Relaxed structures from a DFT study of interstitial W at the Lomer edge dislocation in Si (Fd-3m)

They can include metastable forms and reference structures, such as a clean host or a free molecule. Learned potentials proposed many of the starting structures, and made any amorphous part.

The defect in the dipole's cell (Si560W, charge +1, net moment 0.3 μB), relaxed in r2SCAN:
561
Lattice="19.118 -19.3038 -1.9265 19.1181 19.3038 1.9234 0 0 15.3992" pbc="T T T"
Si 17.414 -15.856 -0.002
Si 21.307 -15.786 0.035
Si 15.896 -11.692 -0.004
Si 19.631 -11.744 -0.001
Si 23.477 -11.723 0.001
Si 12.131 -11.57 -0.002
Si 25.45 -10.367 -0.001
Si 10.198 -10.3 -0.001
Si 14.052 -10.302 -0.002
Si 17.782 -10.327 -0.002
Si 21.55 -10.348 -0.002
Si 8.272 -6.473 -0.001
Si 12.113 -6.476 -0.002
Si 15.82 -6.316 -0.002
Si 19.516 -6.2 -0.002
Si 23.369 -6.177 -0.002
Si 27.293 -6.071 -0.002
Si 31.15 -6.121 -0.002
Si 10.193 -5.238 -0.001
Si 6.489 -5.019 -0.001
Si 13.895 -5.026 -0.002
Si 33.184 -4.892 -0.002
Si 17.569 -4.817 -0.002
Si 21.376 -4.81 -0.002
Si 25.251 -4.75 -0.002
Si 29.229 -4.62 -0.002
W 33.549 -2.051 -0.002
Si 11.405 -1.252 -0.001
Si 9.031 -1.246 -0.002
Si 5.488 -0.757 0
Si 14.977 -0.764 -0.002
Si 1.681 -0.684 0
Si 18.843 -0.708 -0.002
Si 22.711 -0.667 -0.002
Si 31.597 -0.681 -0.003
Si 26.65 -0.549 -0.002
Si 36.473 -0.302 -0.002
Si 19.332 -17.129 0.068
Si 35.678 -1.763 1.62
Si 18.865 -18.57 1.908
Si 17.591 -14.495 1.92
Si 19.541 -13.109 1.926
Si 23.428 -13.105 1.94
Si 15.833 -13.005 1.922
Si 10.195 -9.019 1.924
Si 14.048 -9.018 1.923
Si 17.777 -8.991 1.923
Si 21.541 -8.96 1.925
Si 29.284 -8.953 1.934
Si 25.434 -8.942 1.928
Si 12.125 -7.751 1.923
Si 8.263 -7.749 1.924
Si 15.89 -7.628 1.923
Si 19.618 -7.566 1.924
Si 23.455 -7.574 1.925
Si 27.353 -7.501 1.931
Si 10.2 -3.994 1.924
Si 6.595 -3.719 1.925
Si 13.808 -3.727 1.925
Si 17.38 -3.46 1.923
Si 33.185 -3.502 1.921
Si 21.196 -3.439 1.923
Si 25.121 -3.353 1.923
Si 29.184 -3.186 1.934
Si 8.516 -2.474 1.923
Si 11.89 -2.482 1.927
Si 5.006 -2.085 1.92
Si 15.399 -2.096 1.923
Si 19.188 -2.052 1.924
Si 23.032 -2.022 1.923
Si 27.003 -1.906 1.925
Si 7.968 1.903 1.928
Si 12.455 1.897 1.924
Si 3.984 2.039 1.931
Si 16.451 2.024 1.924
Si 34.568 2.032 1.879
Si 20.306 2.056 1.923
Si 24.102 2.099 1.924
Si 27.624 2.48 1.927
Si 31.028 2.467 1.948
Si 10.209 3.116 1.927
Si 14.348 3.345 1.924
Si 6.076 3.353 1.927
Si 18.291 3.441 1.924
Si 22.117 3.464 1.924
Si 25.701 3.724 1.924
Si 32.974 3.676 1.904
Si 29.328 3.979 1.923
Si 8.256 7.479 1.925
Si 12.129 7.481 1.924
Si 16.037 7.575 1.924
Si 19.877 7.57 1.924
Si 23.609 7.628 1.924
Si 27.382 7.742 1.922
Si 10.187 8.917 1.925
Si 14.052 8.933 1.924
Si 17.953 8.964 1.924
Si 21.72 8.995 1.924
Si 25.457 9.01 1.922
Si 23.674 13.005 1.924
Si 16.089 13.15 1.924
Si 19.958 13.128 1.925
Si 18.095 14.527 1.924
Si 21.92 14.505 1.924
Si 21.443 -14.448 1.955
Si 31.346 -1.994 1.97
Si 35.915 -0.657 3.747
Si 19.21 -17.246 3.845
Si 17.386 -15.853 3.843
Si 21.227 -15.858 3.848
Si 15.894 -11.692 3.848
Si 12.133 -11.577 3.843
Si 14.049 -10.303 3.848
Si 17.78 -10.326 3.849
Si 8.275 -6.476 3.85
Si 12.114 -6.477 3.849
Si 15.821 -6.315 3.849
Si 19.52 -6.198 3.848
Si 23.379 -6.172 3.849
Si 10.194 -5.239 3.849
Si 6.492 -5.021 3.849
Si 13.897 -5.026 3.85
Si 17.571 -4.816 3.848
Si 21.382 -4.808 3.848
Si 9.01 -1.243 3.849
Si 11.39 -1.245 3.849
Si 5.425 -0.758 3.849
Si 14.975 -0.764 3.848
Si 1.553 -0.694 3.844
Si 18.842 -0.709 3.849
Si 22.711 -0.668 3.849
Si 31.939 -0.579 3.83
Si 12.845 0.547 3.849
Si 7.559 0.55 3.849
Si 3.618 0.68 3.847
Si 16.782 0.671 3.849
Si 20.652 0.713 3.849
Si 24.519 0.766 3.849
Si 34.092 0.753 3.825
Si 28.113 1.235 3.846
Si 14.222 4.743 3.85
Si 18.111 4.812 3.849
Si 21.926 4.82 3.849
Si 25.606 5.024 3.85
Si 33.036 4.991 3.831
Si 29.318 5.229 3.846
Si 16.111 6.173 3.85
Si 19.975 6.202 3.849
Si 23.679 6.315 3.849
Si 31.249 6.449 3.839
Si 27.396 6.466 3.846
Si 21.717 10.333 3.849
Si 25.455 10.295 3.847
Si 14.046 10.367 3.849
Si 17.951 10.358 3.847
Si 16.025 11.738 3.844
Si 23.611 11.688 3.847
Si 19.872 11.759 3.847
Si 18.256 15.949 3.808
Si 22.127 15.867 3.844
Si 20.317 17.281 3.836
Si 19.627 -11.744 3.851
Si 23.479 -11.718 3.861
Si 25.452 -10.364 3.858
Si 21.548 -10.348 3.851
Si 27.319 -6.057 3.858
Si 31.242 -6.052 3.852
Si 33.322 -4.772 3.898
Si 25.267 -4.746 3.851
Si 29.267 -4.605 3.868
Si 26.647 -0.549 3.851
Si 30.494 1.221 3.853
Si 10.203 4.575 3.852
Si 6.185 4.748 3.854
Si 8.241 6.037 3.853
Si 12.16 6.037 3.851
Si 12.092 11.784 3.866
Si 35.581 -1.989 5.725
Si 18.093 14.555 5.738
Si 18.85 -18.584 5.773
Si 17.578 -14.501 5.772
Si 21.402 -14.494 5.772
Si 19.529 -13.116 5.772
Si 23.401 -13.133 5.773
Si 15.825 -13.005 5.773
Si 10.199 -9.025 5.774
Si 14.048 -9.019 5.773
Si 17.778 -8.989 5.773
Si 21.544 -8.956 5.773
Si 25.445 -8.931 5.777
Si 29.304 -8.931 5.776
Si 8.266 -7.753 5.774
Si 12.126 -7.752 5.773
Si 15.89 -7.628 5.773
Si 19.62 -7.564 5.773
Si 23.461 -7.571 5.774
Si 27.365 -7.491 5.781
Si 10.196 -3.994 5.773
Si 6.588 -3.72 5.774
Si 13.804 -3.724 5.773
Si 17.382 -3.46 5.773
Si 21.205 -3.437 5.773
Si 25.149 -3.345 5.773
Si 33.469 -3.316 5.778
Si 29.295 -3.117 5.774
Si 8.509 -2.476 5.773
Si 11.884 -2.478 5.774
Si 4.992 -2.091 5.772
Si 15.399 -2.097 5.773
Si 19.192 -2.052 5.773
Si 23.046 -2.021 5.773
Si 27.044 -1.899 5.774
Si 31.553 -1.9 5.772
Si 7.948 1.898 5.775
Si 12.451 1.897 5.774
Si 3.948 2.026 5.775
Si 16.449 2.024 5.774
Si 20.304 2.057 5.773
Si 24.098 2.099 5.774
Si 34.518 2.077 5.761
Si 27.619 2.472 5.771
Si 31.003 2.463 5.772
Si 10.2 3.113 5.775
Si 6.052 3.345 5.775
Si 14.345 3.345 5.775
Si 18.289 3.441 5.774
Si 22.114 3.464 5.774
Si 25.699 3.721 5.773
Si 32.927 3.707 5.767
Si 29.314 3.981 5.77
Si 8.254 7.478 5.781
Si 12.131 7.483 5.777
Si 16.038 7.576 5.774
Si 19.877 7.572 5.773
Si 23.609 7.629 5.774
Si 27.382 7.741 5.773
Si 10.185 8.914 5.785
Si 14.055 8.937 5.776
Si 17.952 8.967 5.773
Si 21.72 8.995 5.774
Si 25.458 9.01 5.773
Si 29.318 9 5.769
Si 23.677 13.003 5.771
Si 16.123 13.145 5.763
Si 19.957 13.148 5.757
Si 21.926 14.506 5.766
Si 19.209 -17.247 7.702
Si 17.386 -15.853 7.701
Si 21.226 -15.859 7.696
Si 15.894 -11.692 7.698
Si 19.627 -11.744 7.694
Si 23.479 -11.719 7.685
Si 12.132 -11.577 7.704
Si 25.452 -10.367 7.691
Si 14.049 -10.303 7.698
Si 17.78 -10.326 7.696
Si 21.549 -10.348 7.694
Si 8.275 -6.476 7.698
Si 12.114 -6.477 7.698
Si 15.822 -6.314 7.697
Si 19.523 -6.197 7.697
Si 23.387 -6.169 7.697
Si 27.34 -6.038 7.698
Si 31.27 -6.029 7.698
Si 10.195 -5.239 7.698
Si 6.493 -5.021 7.698
Si 13.896 -5.025 7.698
Si 17.573 -4.817 7.697
Si 21.387 -4.808 7.698
Si 25.278 -4.743 7.697
Si 33.337 -4.73 7.698
Si 29.3 -4.577 7.698
Si 9.006 -1.244 7.698
Si 11.387 -1.244 7.699
Si 5.417 -0.762 7.699
Si 14.974 -0.764 7.698
Si 1.543 -0.704 7.699
Si 18.843 -0.709 7.698
Si 22.713 -0.667 7.698
Si 35.906 -0.664 7.697
Si 26.654 -0.547 7.698
Si 31.958 -0.55 7.697
Si 7.551 0.547 7.699
Si 12.843 0.546 7.698
Si 3.607 0.672 7.699
Si 16.782 0.67 7.698
Si 20.653 0.713 7.698
Si 24.522 0.766 7.698
Si 34.093 0.762 7.696
Si 28.116 1.239 7.697
Si 30.498 1.237 7.698
Si 10.198 4.573 7.7
Si 6.174 4.741 7.7
Si 14.221 4.743 7.7
Si 18.111 4.813 7.699
Si 21.924 4.822 7.699
Si 25.604 5.023 7.699
Si 33.019 5.006 7.696
Si 29.314 5.225 7.698
Si 8.233 6.031 7.701
Si 12.159 6.036 7.7
Si 16.11 6.174 7.7
Si 19.974 6.204 7.699
Si 23.677 6.316 7.7
Si 27.394 6.465 7.698
Si 31.235 6.459 7.697
Si 21.714 10.341 7.694
Si 25.455 10.295 7.697
Si 14.057 10.376 7.698
Si 17.956 10.363 7.696
Si 16.035 11.748 7.698
Si 23.612 11.69 7.697
Si 12.122 11.815 7.707
Si 19.87 11.773 7.688
Si 18.29 15.884 7.69
Si 22.121 15.856 7.696
Si 20.309 17.266 7.691
Si 18.865 -18.57 9.638
Si 17.59 -14.496 9.625
Si 21.442 -14.45 9.589
Si 19.54 -13.11 9.618
Si 23.427 -13.108 9.605
Si 15.832 -13.005 9.623
Si 10.195 -9.019 9.623
Si 14.049 -9.018 9.623
Si 17.779 -8.991 9.621
Si 21.544 -8.959 9.62
Si 25.44 -8.94 9.616
Si 29.302 -8.933 9.618
Si 12.126 -7.752 9.623
Si 8.263 -7.749 9.623
Si 15.891 -7.628 9.622
Si 19.621 -7.566 9.621
Si 23.46 -7.573 9.619
Si 27.361 -7.496 9.613
Si 10.195 -3.994 9.623
Si 6.588 -3.72 9.624
Si 13.804 -3.724 9.622
Si 17.382 -3.46 9.622
Si 21.205 -3.437 9.622
Si 25.149 -3.345 9.621
Si 33.469 -3.316 9.618
Si 29.295 -3.117 9.621
Si 8.509 -2.476 9.623
Si 11.884 -2.478 9.623
Si 4.992 -2.092 9.626
Si 15.399 -2.097 9.622
Si 19.192 -2.052 9.623
Si 23.046 -2.021 9.622
Si 27.044 -1.899 9.621
Si 31.553 -1.9 9.623
Si 7.948 1.897 9.622
Si 12.451 1.896 9.623
Si 3.947 2.025 9.622
Si 16.449 2.023 9.623
Si 20.304 2.056 9.622
Si 24.098 2.099 9.622
Si 34.518 2.077 9.632
Si 27.619 2.472 9.624
Si 31.003 2.463 9.623
Si 10.2 3.112 9.623
Si 6.051 3.343 9.622
Si 14.345 3.345 9.623
Si 18.289 3.441 9.623
Si 22.114 3.464 9.623
Si 25.699 3.72 9.624
Si 32.926 3.707 9.625
Si 29.314 3.98 9.625
Si 8.258 7.482 9.621
Si 12.135 7.486 9.623
Si 16.04 7.579 9.624
Si 19.877 7.575 9.623
Si 23.604 7.635 9.623
Si 27.381 7.741 9.623
Si 10.193 8.922 9.623
Si 14.059 8.941 9.623
Si 17.955 8.972 9.624
Si 21.715 9.005 9.624
Si 25.457 9.011 9.623
Si 29.318 8.999 9.625
Si 23.68 13.002 9.623
Si 19.972 13.128 9.624
Si 16.113 13.151 9.624
Si 18.109 14.521 9.624
Si 21.928 14.502 9.624
Si 35.581 -1.989 9.669
Si 19.331 -17.129 11.478
Si 17.413 -15.857 11.546
Si 21.307 -15.787 11.509
Si 15.896 -11.693 11.549
Si 19.631 -11.745 11.545
Si 23.477 -11.724 11.541
Si 12.131 -11.57 11.549
Si 25.45 -10.369 11.542
Si 10.198 -10.3 11.548
Si 14.052 -10.302 11.548
Si 17.782 -10.327 11.546
Si 21.55 -10.348 11.544
Si 8.274 -6.474 11.548
Si 12.114 -6.476 11.547
Si 15.822 -6.316 11.546
Si 19.52 -6.199 11.546
Si 23.379 -6.174 11.545
Si 27.317 -6.06 11.535
Si 31.241 -6.053 11.542
Si 10.194 -5.239 11.548
Si 6.491 -5.02 11.549
Si 13.897 -5.027 11.546
Si 17.572 -4.817 11.547
Si 21.382 -4.809 11.546
Si 33.322 -4.772 11.497
Si 25.267 -4.747 11.543
Si 29.266 -4.606 11.526
Si 9.01 -1.244 11.547
Si 11.39 -1.245 11.548
Si 14.975 -0.764 11.547
Si 18.842 -0.709 11.547
Si 22.711 -0.668 11.546
Si 26.647 -0.549 11.544
Si 7.559 0.55 11.548
Si 12.845 0.546 11.548
Si 16.783 0.67 11.548
Si 20.652 0.713 11.547
Si 24.519 0.765 11.547
Si 28.113 1.235 11.549
Si 30.494 1.221 11.542
Si 10.204 4.575 11.546
Si 6.184 4.746 11.542
Si 14.223 4.743 11.547
Si 18.112 4.813 11.548
Si 21.925 4.822 11.548
Si 25.605 5.026 11.546
Si 29.318 5.229 11.548
Si 8.24 6.034 11.543
Si 12.162 6.037 11.546
Si 16.112 6.174 11.547
Si 19.975 6.204 11.548
Si 23.677 6.318 11.546
Si 27.395 6.467 11.549
Si 25.454 10.296 11.548
Si 14.057 10.376 11.549
Si 23.611 11.69 11.55
Si 12.12 11.813 11.54
Si 5.425 -0.758 11.55
Si 1.552 -0.694 11.556
Si 35.914 -0.657 11.648
Si 31.939 -0.579 11.564
Si 3.618 0.679 11.55
Si 34.091 0.753 11.567
Si 33.035 4.991 11.562
Si 31.249 6.449 11.554
Si 21.713 10.34 11.553
Si 17.955 10.363 11.552
Si 16.034 11.747 11.55
Si 19.869 11.772 11.56
Si 18.29 15.884 11.558
Si 22.121 15.856 11.551
Si 20.309 17.265 11.555
Si 31.345 -1.995 13.424
Si 31.028 2.467 13.446
Si 19.248 -18.311 13.473
Si 17.596 -14.499 13.472
Si 21.433 -14.464 13.472
Si 19.541 -13.109 13.471
Si 23.421 -13.115 13.471
Si 15.834 -13.009 13.472
Si 10.196 -9.019 13.473
Si 14.049 -9.017 13.472
Si 17.778 -8.991 13.471
Si 21.542 -8.96 13.471
Si 29.284 -8.954 13.46
Si 25.434 -8.943 13.469
Si 12.126 -7.751 13.473
Si 8.263 -7.749 13.474
Si 15.891 -7.628 13.472
Si 19.619 -7.566 13.471
Si 23.456 -7.575 13.47
Si 27.353 -7.501 13.464
Si 10.2 -3.994 13.473
Si 6.594 -3.718 13.473
Si 13.808 -3.727 13.47
Si 17.38 -3.461 13.472
Si 33.185 -3.502 13.475
Si 21.196 -3.44 13.471
Si 25.121 -3.354 13.471
Si 29.183 -3.187 13.46
Si 8.516 -2.474 13.474
Si 11.89 -2.482 13.47
Si 5.006 -2.085 13.479
Si 15.399 -2.097 13.472
Si 19.188 -2.052 13.472
Si 23.032 -2.022 13.472
Si 27.003 -1.906 13.47
Si 7.968 1.903 13.469
Si 12.456 1.897 13.472
Si 3.983 2.038 13.467
Si 16.451 2.024 13.473
Si 34.567 2.031 13.514
Si 20.306 2.057 13.472
Si 24.102 2.1 13.472
Si 27.623 2.48 13.467
Si 10.209 3.115 13.47
Si 14.348 3.345 13.473
Si 6.075 3.352 13.469
Si 18.291 3.442 13.473
Si 22.117 3.464 13.473
Si 25.7 3.725 13.471
Si 32.973 3.676 13.489
Si 29.327 3.98 13.472
Si 8.254 7.476 13.467
Si 12.131 7.483 13.471
Si 16.038 7.576 13.473
Si 19.877 7.572 13.474
Si 23.609 7.629 13.473
Si 27.381 7.742 13.474
Si 10.185 8.913 13.463
Si 14.055 8.936 13.472
Si 17.952 8.967 13.474
Si 21.72 8.996 13.474
Si 25.457 9.011 13.474
Si 23.677 13.004 13.475
Si 16.123 13.145 13.485
Si 19.957 13.148 13.491
Si 21.926 14.506 13.481
Si 18.093 14.555 13.511
Si 35.678 -1.763 13.774
Si 12.848 0.547 15.398
Si 7.596 0.555 15.398
Si 34.345 0.582 15.396
Si 3.701 0.683 15.399
Si 16.784 0.671 15.398
Si 20.653 0.713 15.397
Si 24.521 0.766 15.397
Si 28.1 1.251 15.396
Si 30.483 1.307 15.397
Si 10.203 4.574 15.398
Si 6.186 4.747 15.398
Si 14.222 4.743 15.398
Si 18.112 4.812 15.398
Si 21.926 4.82 15.398
Si 25.606 5.024 15.398
Si 33.026 5.003 15.396
Si 29.32 5.227 15.397
Si 8.242 6.037 15.397
Si 12.16 6.037 15.397
Si 16.111 6.173 15.398
Si 19.975 6.202 15.398
Si 23.679 6.315 15.398
Si 27.397 6.464 15.397
Si 31.243 6.458 15.396
Si 21.717 10.333 15.399
Si 25.454 10.296 15.398
Si 14.046 10.367 15.398
Si 17.951 10.358 15.4
Si 16.025 11.738 15.404
Si 23.61 11.689 15.399
Si 12.092 11.783 15.382
Si 19.872 11.759 15.401
Si 18.256 15.949 15.441
Si 22.127 15.867 15.404
Si 20.317 17.281 15.41
